Relaxed surfaces of Ba4Na2O5 (R-3m)

Miller indices refer to the conventional cell with roughly a = 3.8 Å, c = 49.2 Å. A slab's termination, or an adsorbate's site, needn't be the most stable one. Unless it was free, the lattice is the bulk crystal's, which may come from another functional.

A (0001) slab (4 Ba, 2 Na and 5 O atoms), relaxed in r2SCAN+rVV10:
11
Lattice="3.7746 0 0 -1.8873 3.2689 0 0 0 30.6536" pbc="T T F"
Na 0 0 7.885
O 0 2.179 8.747
Ba 1.887 1.09 10.387
O 0 2.179 12.036
Ba 0 0 13.681
O 0 2.179 15.327
Ba 1.887 1.09 16.973
O 0 2.179 18.618
Ba 0 0 20.266
O 0 2.179 21.907
Na 1.887 1.09 22.768

A (0001) slab (8 Ba, 4 Na and 10 O atoms), relaxed in r2SCAN+rVV10 with the first 12 atoms held:
22
Lattice="3.7746 0 0 -1.8873 3.2689 0 0 0 47.0646" pbc="T T F"
O 0 2.179 15.327
Ba 1.887 1.09 16.972
O 0 2.179 18.618
Ba 0 0 20.266
O 0 2.179 21.911
Na 1.887 1.09 22.754
Na 0 2.179 24.311
O 1.887 1.09 25.153
Ba 0 0 26.799
O 1.887 1.09 28.446
Ba 0 2.179 30.092
O 1.887 1.09 31.738
Na 0 0 7.885
O 0 2.179 8.747
Ba 1.887 1.09 10.387
O 0 2.179 12.036
Ba 0 0 13.681
Ba 0 0 33.384
O 1.887 1.09 35.029
Ba 0 2.179 36.677
O 1.887 1.09 38.318
Na 0 0 39.179
